Relaxed structures from a DFT study of interstitial H near the interface of Al2O3 on GaN(0001)

They can include metastable forms and reference structures, such as a clean host or a free molecule. Learned potentials proposed many of the starting structures, and made any amorphous part.

A periodic cell (Al52Ga75H5N75O79, charge -1), relaxed in HSE06:
286
Lattice="11.4785 0 0 -0.4415 11.47 0 -0.3313 -0.3754 23.6772" pbc="T T T"
N 0.791 10.085 0.042
N 2.53 4.008 0.066
N 7.847 5.529 0.08
N 6.54 0.18 0.246
N 8.735 2.475 0.183
N 10.957 4.803 0.192
N 4.737 6.278 0.197
N 6.947 8.567 0.175
N 3.897 9.377 0.197
N 0.365 1.66 0.264
N 1.683 7.068 0.266
N 10.04 7.835 0.304
N 9.152 10.89 0.295
Ga 5.166 1.493 0.67
Ga 2.168 2.199 0.709
Ga 7.365 3.751 0.676
Ga 2.537 10.64 0.738
Ga 10.491 3.001 0.76
Ga 4.309 4.474 0.753
Ga 1.227 5.249 0.806
Ga 9.574 6.009 0.816
Ga 6.548 6.763 0.795
Ga 3.471 7.588 0.83
Ga 0.336 8.357 0.837
Ga 5.66 9.843 0.837
Ga 10.964 11.326 0.814
Ga 8.302 0.747 0.855
Ga 8.68 9.086 0.887
N 5.184 1.45 2.668
N 2.119 2.209 2.687
N 10.507 2.975 2.745
N 7.39 3.74 2.695
N 4.304 4.496 2.721
N 2.536 10.631 2.711
N 8.286 0.694 2.792
N 1.234 5.268 2.756
N 9.608 6.022 2.776
N 6.521 6.798 2.756
N 3.431 7.572 2.769
N 0.35 8.333 2.777
N 8.717 9.094 2.817
N 5.641 9.864 2.776
N 10.95 11.37 2.76
Ga 3.433 0.942 3.345
Ga 5.64 3.223 3.336
Ga 6.507 0.195 3.37
Ga 0.352 1.701 3.359
Ga 8.729 2.492 3.365
Ga 2.548 3.981 3.369
Ga 10.941 4.75 3.385
Ga 7.836 5.505 3.368
Ga 4.755 6.279 3.364
Ga 1.668 7.047 3.4
Ga 10.053 7.807 3.396
Ga 6.951 8.577 3.412
Ga 3.863 9.366 3.376
Ga 0.793 10.114 3.407
Ga 9.174 10.886 3.404
N 6.512 0.184 5.324
N 3.421 0.936 5.309
N 0.346 1.691 5.325
N 8.734 2.471 5.333
N 5.636 3.226 5.302
N 2.536 3.984 5.33
N 10.94 4.751 5.349
N 7.842 5.519 5.326
N 4.752 6.291 5.321
N 3.861 9.357 5.33
N 1.659 7.043 5.351
N 10.057 7.81 5.35
N 6.96 8.59 5.358
N 0.781 10.104 5.353
N 9.179 10.88 5.356
Ga 4.31 4.5 5.931
Ga 11.386 -0.085 5.992
Ga 8.284 0.684 5.962
Ga 5.181 1.45 5.95
Ga 2.099 2.2 5.976
Ga 10.504 2.963 5.974
Ga 7.402 3.738 5.953
Ga 1.219 5.26 5.99
Ga 9.607 6.024 5.968
Ga 6.524 6.797 5.955
Ga 3.426 7.568 5.956
Ga 0.339 8.32 5.991
Ga 8.74 9.092 5.979
Ga 5.629 9.872 5.961
Ga 2.539 10.63 5.976
N -0.081 -0.1 7.95
N 8.286 0.668 7.918
N 5.168 1.45 7.898
N 2.089 2.198 7.939
N 10.512 2.95 7.94
N 7.405 3.739 7.907
N 4.306 4.51 7.876
N 9.601 6.018 7.921
N 6.533 6.813 7.902
N 3.42 7.571 7.907
N 0.34 8.309 7.946
N 8.757 9.087 7.93
N 5.625 9.881 7.909
N 2.526 10.626 7.925
N 1.21 5.258 7.964
Ga 8.731 2.452 8.538
Ga 5.626 3.233 8.506
Ga 2.563 3.978 8.542
Ga 4.762 6.297 8.493
Ga 6.969 8.616 8.518
Ga 3.857 9.363 8.539
Ga 6.505 0.202 8.554
Ga 3.415 0.928 8.58
Ga 0.339 1.666 8.625
Ga 10.897 4.745 8.579
Ga 7.836 5.527 8.559
Ga 1.669 7.053 8.579
Ga 10.059 7.785 8.588
Ga 0.783 10.08 8.613
Ga 9.187 10.877 8.577
N 5.619 3.252 10.432
N 4.774 6.315 10.417
N 6.977 8.669 10.45
N 6.477 0.25 10.5
N 3.389 0.92 10.532
N 8.732 2.454 10.474
N 2.591 3.975 10.502
N 7.806 5.532 10.522
N 10.061 7.749 10.54
N 3.845 9.375 10.477
N 9.209 10.881 10.524
N 0.331 1.629 10.62
N 10.866 4.74 10.553
N 1.691 7.024 10.562
N 0.795 10.011 10.575
Ga 7.381 3.716 11.047
Ga 1.213 5.212 11.008
Ga 10.465 2.925 11.147
Ga 4.366 4.553 11.077
Ga 6.505 6.871 11.072
Ga 3.484 7.588 11.08
Ga 8.764 9.105 11.094
Ga 5.62 9.926 11.066
Ga 8.273 0.67 11.165
Ga 5.134 1.518 11.163
Ga 2.11 2.208 11.184
Ga 2.529 10.608 11.207
Ga 9.527 6.017 11.278
Ga 0.33 8.23 11.258
Ga -0.518 11.261 11.295
H 8.308 0.62 12.702
O 1.074 5.019 12.836
O 6.583 7.39 12.833
O 4.769 1.928 12.937
O 7.296 3.36 12.865
O 4.747 4.767 12.93
O 3.892 7.525 12.876
O 9.068 8.953 12.918
O 5.315 10.018 12.877
O 1.831 2.443 13.012
O 10.381 2.998 13.08
O 9.034 6.128 13.138
O -0.253 10.679 13.083
O 2.539 10.823 13.089
O 0.217 7.832 13.158
Al 8.141 7.665 13.669
Al 5.588 3.288 13.752
Al 0.508 3.571 13.788
Al 5.298 8.407 13.806
Al 8.7 2.902 13.89
Al 4.039 6.093 13.9
Al 0.825 6.363 13.948
Al 4.139 10.915 13.955
Al 10.559 9.187 14.076
Al 1.111 11.101 14.312
Al 2.847 2.357 14.484
O 8.637 1.317 14.724
O 2.437 6.192 14.729
O -0.284 5.222 14.85
O 6.962 8.629 14.842
Al 9.342 5.736 14.927
O 5.525 0.484 15.017
O 4.123 3.524 15.006
O 4.256 9.435 14.973
O 5.078 6.879 15.053
O 9.631 7.633 15.094
O 3.057 0.714 15.203
O 0.409 0.762 15.155
O 6.667 2.968 15.209
O 8.956 4.026 15.173
O 0.688 9.585 15.229
O 9.435 10.255 15.207
O 1.379 3.105 15.314
Al 10.138 0.513 15.352
Al 7.021 1.167 15.587
O 7.516 5.948 15.65
Al 7.962 9.64 15.931
Al 6.499 7.331 16.12
Al 7.45 4.224 16.279
Al 4.497 0.85 16.519
Al 2.438 6.514 16.471
O 7.245 11.087 16.541
Al 0.629 1.979 16.611
Al 4.3 3.937 16.725
Al -0.146 5.123 16.669
Al 4.079 9.173 16.661
O 10.306 1.533 16.77
O 0.74 6.609 16.808
O 2.613 8.224 16.821
O 9.721 5.842 16.939
Al 0.951 9.012 16.882
Al 9.599 7.619 17.029
O 7.952 8.27 17.063
O 6.161 1.437 17.203
O 5.89 4.506 17.331
O 5.33 8.065 17.346
O 3.823 2.354 17.354
O 3.198 5.218 17.375
O 10.735 8.911 17.436
O 0.101 3.594 17.474
O 3.983 10.757 17.465
O 8.497 3.832 17.769
O 1.434 1.31 18.049
Al 9.538 2.457 18.023
Al 7.151 0.35 18.069
O 1.531 9.813 18.462
O 8.514 1.161 18.723
Al 9.052 5.376 18.697
O 9.686 7.229 19
Al 3.453 2.351 19.097
Al 5.906 4.667 19.146
Al 5.061 7.685 19.059
Al 10.246 9.279 19.131
Al 1.508 -0.041 19.165
Al 0.348 3.488 19.347
O 2.214 3.66 19.326
O 10.734 4.983 19.329
O 8.655 10.088 19.334
O 5.896 10.811 19.258
O -0.65 10.992 19.337
Al 2.917 5.34 19.365
O 4.637 6.009 19.369
O 1.657 6.642 19.435
O 3.729 8.81 19.423
Al 4.082 10.645 19.361
O 10.569 2.22 19.468
O 3.391 0.598 19.588
O 7.491 5.308 19.637
Al 9.862 0.501 19.692
O 4.944 3.257 19.71
Al 1.92 8.441 19.656
Al -0.22 6.637 19.859
Al 7.097 9.707 19.895
O 6.456 8.126 19.96
O 0.097 8.483 20.097
O 1.586 -0.295 21.124
O 0.615 3.743 21.223
O 3.067 5.163 21.289
O 3.968 10.622 21.323
O 9.281 0.55 21.377
O 6.892 2.178 21.433
O 3.434 2.294 21.496
O 8.865 4.063 21.522
O 2.026 8.643 21.475
Al 5.369 2.966 21.594
O 5.802 4.826 21.565
Al 7.564 5.223 21.645
O 10.753 6.251 21.562
Al 3.156 0.462 21.661
O 7.994 6.976 21.741
O 7.214 9.768 21.661
Al 2.269 3.665 21.842
O 4.809 7.653 21.764
O 10.017 9.235 21.758
Al 0.458 9.59 21.76
Al 8.57 2.235 21.948
Al 6.604 8.097 21.912
Al 10.568 4.303 21.981
Al 4.469 5.914 22.017
Al 3.644 9.012 22.016
Al 9.638 7.484 22.149
Al 8.757 10.455 22.149
H 10.295 2.515 22.191
H 6.262 -0.225 22.905
H -0.054 1.32 22.925
H 1.336 6.708 22.925
N 3.1 0.524 23.645
N 5.263 2.878 23.66

A periodic cell (Al104Ga150H8N150O158), relaxed in HSE06:
570
Lattice="11.037 11.47 0 -11.92 11.47 0 -0.3313 -0.3754 23.6772" pbc="T T T"
N -3.617 5.5 0.044
N 0.793 10.09 0.039
N -4.059 16.97 0.044
N 0.352 21.56 0.039
N 2.525 4.007 0.079
N -0.524 4.787 0.126
N -3.179 13.929 0.117
N 8.3 13.929 0.117
N 2.083 15.477 0.079
N -0.965 16.257 0.126
N 0.336 1.69 0.198
N 4.747 6.269 0.172
N -4.517 8.557 0.154
N 6.962 8.557 0.154
N -7.575 9.367 0.188
N 3.904 9.367 0.188
N -5.381 11.645 0.238
N 6.097 11.645 0.238
N -0.105 13.16 0.198
N 4.306 17.739 0.172
N 1.683 7.065 0.258
N -1.434 7.834 0.292
N -2.323 10.891 0.282
N 9.155 10.891 0.282
N 1.242 18.535 0.258
N -1.875 19.304 0.292
Ga -8.934 10.63 0.743
Ga 2.545 10.63 0.743
Ga -6.761 12.956 0.675
Ga 4.717 12.956 0.675
Ga -9.762 13.667 0.704
Ga 1.717 13.667 0.704
Ga -4.566 15.211 0.675
Ga 6.913 15.211 0.675
Ga -1.003 3.012 0.774
Ga 1.225 5.245 0.803
Ga -1.902 6.006 0.803
Ga -4.923 6.753 0.772
Ga 3.48 7.576 0.821
Ga 0.341 8.359 0.835
Ga -5.811 9.83 0.828
Ga 5.667 9.83 0.828
Ga -0.513 11.339 0.8
Ga -1.445 14.482 0.774
Ga -7.61 15.942 0.752
Ga 3.869 15.942 0.752
Ga 0.783 16.715 0.803
Ga -2.343 17.476 0.803
Ga -5.365 18.223 0.772
Ga 3.039 19.046 0.821
Ga -0.1 19.829 0.835
Ga -0.955 22.809 0.8
Ga -2.794 9.086 0.884
Ga 8.684 9.086 0.884
Ga -3.62 12.203 0.853
Ga 7.859 12.203 0.853
N 2.112 2.206 2.675
N -0.976 2.976 2.724
N 4.306 4.494 2.715
N 1.228 5.266 2.745
N -4.949 6.791 2.732
N 6.53 6.791 2.732
N -8.938 10.626 2.708
N 2.54 10.626 2.708
N -0.525 11.378 2.741
N 10.954 11.378 2.741
N -6.735 12.916 2.666
N 4.743 12.916 2.666
N 1.671 13.676 2.675
N -1.418 14.446 2.724
N -4.525 15.203 2.676
N 6.954 15.203 2.676
N 3.865 15.964 2.715
N 0.786 16.736 2.745
N -1.866 6.018 2.753
N 3.437 7.567 2.757
N 0.353 8.334 2.77
N -2.756 9.094 2.807
N 8.723 9.094 2.807
N -5.831 9.858 2.764
N 5.648 9.858 2.764
N -3.632 12.165 2.78
N 7.847 12.165 2.78
N -2.308 17.489 2.753
N 2.995 19.037 2.757
N -0.088 19.804 2.77
Ga -8.488 12.41 3.343
Ga 2.991 12.41 3.343
Ga -6.28 14.689 3.333
Ga 5.198 14.689 3.333
Ga 0.354 1.701 3.36
Ga 2.548 3.98 3.362
Ga -0.537 4.753 3.388
Ga -3.638 5.502 3.36
Ga 4.763 6.277 3.358
Ga 1.672 7.047 3.395
Ga -1.421 7.806 3.39
Ga -4.522 8.571 3.405
Ga 6.956 8.571 3.405
Ga -7.61 9.361 3.373
Ga 3.868 9.361 3.373
Ga 0.796 10.116 3.403
Ga -2.299 10.887 3.399
Ga 9.179 10.887 3.399
Ga -5.412 11.659 3.368
Ga 6.066 11.659 3.368
Ga -0.088 13.171 3.36
Ga -3.194 13.958 3.371
Ga 8.285 13.958 3.371
Ga 2.107 15.45 3.362
Ga -0.978 16.223 3.388
Ga -4.08 16.972 3.36
Ga 4.321 17.747 3.358
Ga 1.231 18.517 3.395
Ga -1.862 19.276 3.39
Ga 0.354 21.586 3.403
N 0.348 1.694 5.318
N 2.54 3.984 5.32
N -0.535 4.75 5.341
N -3.629 5.518 5.312
N 4.759 6.291 5.312
N 1.665 7.043 5.342
N -1.415 7.808 5.34
N -4.512 8.589 5.347
N 6.967 8.589 5.347
N -7.612 9.358 5.324
N 3.867 9.358 5.324
N 0.785 10.107 5.346
N -2.293 10.882 5.346
N 9.186 10.882 5.346
N -5.402 11.653 5.317
N 6.077 11.653 5.317
N -8.496 12.407 5.303
N 2.983 12.407 5.303
N -0.093 13.164 5.318
N -3.179 13.942 5.327
N 8.299 13.942 5.327
N -6.277 14.696 5.294
N 5.202 14.696 5.294
N 2.099 15.454 5.32
N -0.976 16.22 5.341
N -4.071 16.988 5.312
N 4.318 17.761 5.312
N 1.223 18.513 5.342
N -1.857 19.278 5.34
N 0.343 21.577 5.346
Ga 4.315 4.501 5.926
Ga -4.948 6.796 5.95
Ga 6.531 6.796 5.95
Ga -6.733 12.919 5.948
Ga 4.745 12.919 5.948
Ga 3.874 15.971 5.926
Ga -0.087 -0.083 5.993
Ga 2.105 2.202 5.974
Ga -0.969 2.964 5.978
Ga 1.225 5.261 5.988
Ga -1.867 6.025 5.965
Ga -8.046 7.568 5.952
Ga 3.433 7.568 5.952
Ga 0.345 8.322 5.987
Ga -2.732 9.092 5.973
Ga 8.746 9.092 5.973
Ga -5.844 9.871 5.958
Ga 5.635 9.871 5.958
Ga -8.933 10.63 5.974
Ga 2.545 10.63 5.974
Ga -0.528 11.387 5.993
Ga -3.631 12.152 5.961
Ga 7.848 12.152 5.961
Ga 1.663 13.672 5.974
Ga -1.41 14.434 5.978
Ga -4.513 15.209 5.951
Ga 6.965 15.209 5.951
Ga 0.784 16.731 5.988
Ga -2.309 17.495 5.965
Ga -0.096 19.792 5.987
N 2.097 2.201 7.935
N -0.959 2.953 7.939
N -4.065 3.742 7.9
N 4.313 4.513 7.87
N -1.871 6.022 7.916
N -4.938 6.815 7.894
N 6.541 6.815 7.894
N -8.052 7.575 7.901
N 3.427 7.575 7.901
N 0.348 8.314 7.941
N -2.713 9.092 7.923
N -5.846 9.883 7.905
N 5.632 9.883 7.905
N -8.945 10.63 7.923
N 2.533 10.63 7.923
N -11.993 11.376 7.949
N -0.515 11.376 7.949
N -3.626 12.141 7.914
N 7.852 12.141 7.914
N -6.745 12.922 7.895
N 4.733 12.922 7.895
N 1.655 13.671 7.935
N -1.4 14.423 7.939
N -4.506 15.212 7.9
N 3.871 15.983 7.87
N -2.312 17.492 7.916
N -0.094 19.784 7.941
N -3.155 20.562 7.923
N 1.217 5.261 7.959
N 0.776 16.731 7.959
Ga -2.741 2.455 8.537
Ga 2.571 3.98 8.542
Ga -6.71 6.301 8.488
Ga 4.769 6.301 8.488
Ga -4.5 8.618 8.513
Ga 6.978 8.618 8.513
Ga -7.615 9.365 8.538
Ga 3.864 9.365 8.538
Ga -3.182 13.925 8.537
Ga -6.286 14.706 8.502
Ga 5.193 14.706 8.502
Ga 2.13 15.45 8.542
Ga 0.35 1.671 8.628
Ga -0.573 4.749 8.577
Ga -3.635 5.529 8.555
Ga 1.677 7.057 8.574
Ga -1.412 7.789 8.583
Ga -10.687 10.085 8.612
Ga 0.791 10.085 8.612
Ga -2.284 10.881 8.575
Ga 9.195 10.881 8.575
Ga -5.408 11.674 8.552
Ga 6.07 11.674 8.552
Ga -8.497 12.403 8.582
Ga 2.981 12.403 8.582
Ga -0.092 13.141 8.628
Ga -1.015 16.219 8.577
Ga -4.077 16.999 8.555
Ga 1.236 18.527 8.574
Ga -1.854 19.259 8.583
N -6.695 6.321 10.411
N 4.784 6.321 10.411
N -4.488 8.67 10.444
N 6.991 8.67 10.444
N -6.288 14.728 10.428
N 5.19 14.728 10.428
N -2.737 2.46 10.473
N 2.6 3.979 10.504
N -3.663 5.535 10.518
N -1.407 7.755 10.537
N -7.625 9.378 10.478
N 3.854 9.378 10.478
N -2.259 10.888 10.523
N 9.22 10.888 10.523
N -5.431 11.721 10.499
N 6.047 11.721 10.499
N -8.521 12.399 10.538
N 2.957 12.399 10.538
N -3.178 13.93 10.473
N 2.159 15.449 10.504
N -4.105 17.005 10.518
N -1.848 19.225 10.537
N 0.346 1.639 10.626
N -0.602 4.746 10.552
N 1.699 7.031 10.558
N -10.674 10.02 10.577
N 0.805 10.02 10.577
N -0.095 13.109 10.626
N -1.043 16.217 10.552
N 1.258 18.501 10.558
Ga -4.087 3.721 11.048
Ga 1.224 5.219 11.003
Ga -4.528 15.191 11.048
Ga 0.782 16.689 11.003
Ga -1.004 2.932 11.14
Ga 4.378 4.558 11.07
Ga -4.964 6.874 11.066
Ga 6.514 6.874 11.066
Ga -7.986 7.589 11.081
Ga 3.493 7.589 11.081
Ga -2.703 9.111 11.088
Ga 8.776 9.111 11.088
Ga -5.846 9.925 11.058
Ga 5.633 9.925 11.058
Ga -1.445 14.402 11.14
Ga 3.936 16.028 11.07
Ga 2.124 2.217 11.203
Ga -8.938 10.616 11.207
Ga 2.541 10.616 11.207
Ga -3.637 12.146 11.164
Ga 7.841 12.146 11.164
Ga -6.771 12.994 11.162
Ga 4.708 12.994 11.162
Ga 1.682 13.687 11.203
Ga -1.944 6.023 11.269
Ga 0.341 8.238 11.25
Ga -11.986 11.272 11.293
Ga -0.508 11.272 11.293
Ga -2.385 17.493 11.269
Ga -0.101 19.708 11.25
H -3.597 12.112 12.704
H 7.882 12.112 12.704
O 1.093 5.034 12.835
O -4.887 7.394 12.829
O 6.592 7.394 12.829
O 0.651 16.504 12.835
O -7.589 7.511 12.882
O 3.89 7.511 12.882
O -2.396 8.966 12.918
O -6.144 9.997 12.874
O 5.334 9.997 12.874
O -7.118 13.406 12.935
O 4.361 13.406 12.935
O -4.606 14.845 12.871
O 6.873 14.845 12.871
O -7.16 16.246 12.92
O 4.318 16.246 12.92
O -2.838 20.436 12.918
O 1.838 2.465 13.044
O 1.397 13.935 13.044
O -1.087 3.009 13.078
O -2.442 6.14 13.132
O -0.241 10.712 13.091
O -8.918 10.841 13.095
O 2.56 10.841 13.095
O -1.528 14.479 13.078
O -2.884 17.61 13.132
O -0.682 22.182 13.091
O 0.229 7.856 13.162
O -0.212 19.326 13.162
Al -3.33 7.679 13.659
Al -6.32 14.775 13.742
Al 5.158 14.775 13.742
Al -3.771 19.149 13.659
Al 0.507 3.594 13.787
Al -6.177 8.385 13.802
Al 5.302 8.385 13.802
Al 0.065 15.064 13.787
Al -2.758 2.906 13.883
Al 4.033 6.077 13.912
Al 0.836 6.381 13.939
Al -7.309 10.892 13.936
Al 4.17 10.892 13.936
Al -3.2 14.376 13.883
Al 3.591 17.547 13.912
Al 0.395 17.851 13.939
Al -0.903 9.209 14.064
Al -1.345 20.679 14.064
Al -10.347 11.14 14.309
Al 1.132 11.14 14.309
Al -9.087 13.873 14.532
Al 2.392 13.873 14.532
O -3.267 12.805 14.748
O 8.212 12.805 14.748
O -0.291 5.238 14.827
O 2.431 6.202 14.755
O -4.506 8.624 14.848
O 6.973 8.624 14.848
O -0.733 16.708 14.827
O 1.99 17.672 14.755
Al -2.142 5.742 14.912
Al -2.584 17.212 14.912
O -7.22 9.422 14.972
O 4.258 9.422 14.972
O -6.392 11.943 15.009
O 5.087 11.943 15.009
O -7.801 15.053 15.003
O 3.678 15.053 15.003
O -6.39 6.867 15.054
O 5.088 6.867 15.054
O -1.837 7.627 15.102
O -2.278 19.097 15.102
O 0.417 0.786 15.175
O -2.509 4.025 15.178
O 0.709 9.628 15.235
O -2.032 10.251 15.211
O 9.447 10.251 15.211
O -8.883 12.222 15.225
O 2.596 12.222 15.225
O -0.025 12.256 15.175
O -5.266 14.449 15.222
O 6.212 14.449 15.222
O -2.95 15.495 15.178
O 0.268 21.098 15.235
O 1.348 3.148 15.357
Al -1.776 11.977 15.365
Al 9.703 11.977 15.365
O 0.906 14.618 15.357
Al -4.899 12.644 15.583
Al 6.579 12.644 15.583
O -3.952 5.946 15.664
O -4.393 17.416 15.664
Al -3.509 9.64 15.933
Al 7.969 9.641 15.933
Al -4.975 7.328 16.12
Al 6.504 7.328 16.12
Al -4.017 4.224 16.288
Al -4.458 15.694 16.288
Al 2.424 6.491 16.504
O -4.22 11.093 16.546
O 7.258 11.093 16.546
Al -7.422 12.312 16.498
Al 4.056 12.312 16.498
Al 1.982 17.961 16.504
Al 0.623 1.976 16.636
Al -0.16 5.068 16.629
Al 0.182 13.446 16.636
Al -0.601 16.538 16.629
Al -7.408 9.159 16.66
Al 4.071 9.159 16.66
Al -7.575 15.426 16.73
Al 3.903 15.426 16.73
O -1.152 1.451 16.835
O -8.892 8.218 16.84
O 2.586 8.218 16.84
O -1.593 12.921 16.835
O 0.749 6.5 16.89
Al 0.973 9.092 16.888
O 0.308 17.97 16.89
Al 0.532 20.562 16.888
O -1.748 5.827 16.96
Al -1.863 7.61 17.021
O -2.189 17.297 16.96
Al -2.305 19.08 17.021
O -3.509 8.28 17.078
O 7.97 8.28 17.078
O -5.771 12.903 17.198
O 5.708 12.903 17.198
O -6.152 8.055 17.349
O 5.327 8.055 17.349
O -8.103 13.834 17.294
O 3.375 13.834 17.294
O 3.231 5.214 17.412
O -0.713 8.899 17.438
O -5.999 15.985 17.372
O 5.479 15.985 17.372
O 2.789 16.685 17.412
O -1.155 20.369 17.438
O -0.008 3.56 17.509
O -7.503 10.753 17.459
O 3.975 10.753 17.459
O -0.449 15.03 17.509
O -2.972 3.822 17.771
O -3.414 15.292 17.771
Al -1.919 2.459 18.024
Al -2.361 13.93 18.024
Al -4.772 11.83 18.066
Al 6.707 11.83 18.066
O -10.421 12.867 18.124
O 1.057 12.867 18.124
O -9.931 9.853 18.473
O 1.547 9.853 18.473
Al -2.417 5.358 18.697
O -3.425 12.651 18.748
O 8.054 12.651 18.748
Al -2.859 16.828 18.697
O -1.784 7.217 19
Al -8.618 13.795 18.982
Al 2.861 13.795 18.982
O -2.226 18.687 19
Al -6.412 7.683 19.065
Al 5.067 7.683 19.065
Al -1.207 9.309 19.118
Al -1.649 20.779 19.118
O -5.573 10.796 19.246
O 5.905 10.796 19.246
Al -10.392 11.449 19.206
Al 1.086 11.449 19.206
Al -6.03 16.111 19.199
Al 5.449 16.111 19.199
O -0.635 11.024 19.314
O -1.077 22.494 19.314
Al 0.307 3.47 19.383
O 2.133 3.68 19.355
Al 2.927 5.324 19.375
O -6.832 6.016 19.418
O 4.646 6.016 19.418
O -7.739 8.816 19.424
O 3.74 8.816 19.424
O -2.798 10.121 19.368
O 8.681 10.121 19.368
Al -7.392 10.654 19.356
Al 4.086 10.654 19.356
Al -0.134 14.94 19.383
O 1.692 15.15 19.355
Al 2.485 16.794 19.375
O -0.923 2.201 19.501
O -0.773 4.961 19.451
O 1.669 6.646 19.46
O -1.364 13.672 19.501
O -1.215 16.431 19.451
O 1.228 18.116 19.46
O -8.531 12.074 19.6
O 2.947 12.074 19.6
O -3.944 5.203 19.708
Al 1.935 8.449 19.652
Al -2.064 11.975 19.682
Al 9.415 11.975 19.682
O -7.114 14.749 19.679
O 4.365 14.749 19.679
O -4.386 16.673 19.708
Al 1.494 19.919 19.652
Al -0.202 6.667 19.816
Al -0.644 18.137 19.816
O -4.991 8.104 19.945
O 6.487 8.104 19.945
Al -4.37 9.692 19.873
Al 7.109 9.692 19.873
O 0.107 8.502 20.082
O -0.334 19.972 20.082
O -10.342 11.189 21.137
O 1.137 11.189 21.137
O 0.535 3.628 21.311
O 3.047 5.137 21.304
O -7.507 10.623 21.322
O 3.972 10.623 21.322
O 0.093 15.098 21.311
O 2.605 16.607 21.304
O -2.607 12.103 21.413
O 8.872 12.103 21.413
O -5.189 13.573 21.354
O 6.29 13.573 21.354
O -9.445 8.653 21.47
O 2.034 8.653 21.47
O -8.519 13.756 21.55
O 2.96 13.756 21.55
O -6.116 16.25 21.538
O 5.362 16.25 21.538
O -2.517 3.86 21.59
O -0.703 6.318 21.557
O -4.239 9.759 21.641
O 7.239 9.759 21.641
Al -6.682 14.42 21.562
Al 4.796 14.42 21.562
O -2.959 15.33 21.59
O -1.144 17.788 21.557
Al -3.878 5.132 21.654
O -3.463 6.923 21.729
O -6.654 7.645 21.748
O 4.824 7.645 21.748
O -1.452 9.263 21.746
Al -8.76 11.927 21.677
Al 2.719 11.927 21.677
Al -4.32 16.602 21.654
O -3.904 18.393 21.729
O -1.894 20.733 21.746
Al 0.473 9.595 21.768
Al 0.032 21.065 21.768
Al 2.234 3.646 21.865
Al -0.872 4.521 21.919
Al -4.852 8.071 21.893
Al 6.627 8.071 21.893
Al -3.576 13.609 21.908
Al 7.902 13.609 21.908
Al 1.793 15.116 21.865
Al -1.314 15.991 21.919
Al 4.476 5.899 21.988
Al -7.82 9.006 22.009
Al 3.658 9.006 22.009
Al 4.034 17.369 21.988
Al -1.854 7.527 22.144
Al -2.716 10.478 22.14
Al 8.763 10.478 22.14
Al -2.295 18.997 22.144
H -0.017 1.295 22.856
H 1.348 6.717 22.917
H -5.676 11.238 22.896
H 5.803 11.238 22.896
H -0.459 12.765 22.856
H 0.906 18.187 22.917
N -8.828 11.984 23.653
N 2.65 11.984 23.653
N -6.662 14.339 23.656
N 4.816 14.339 23.656
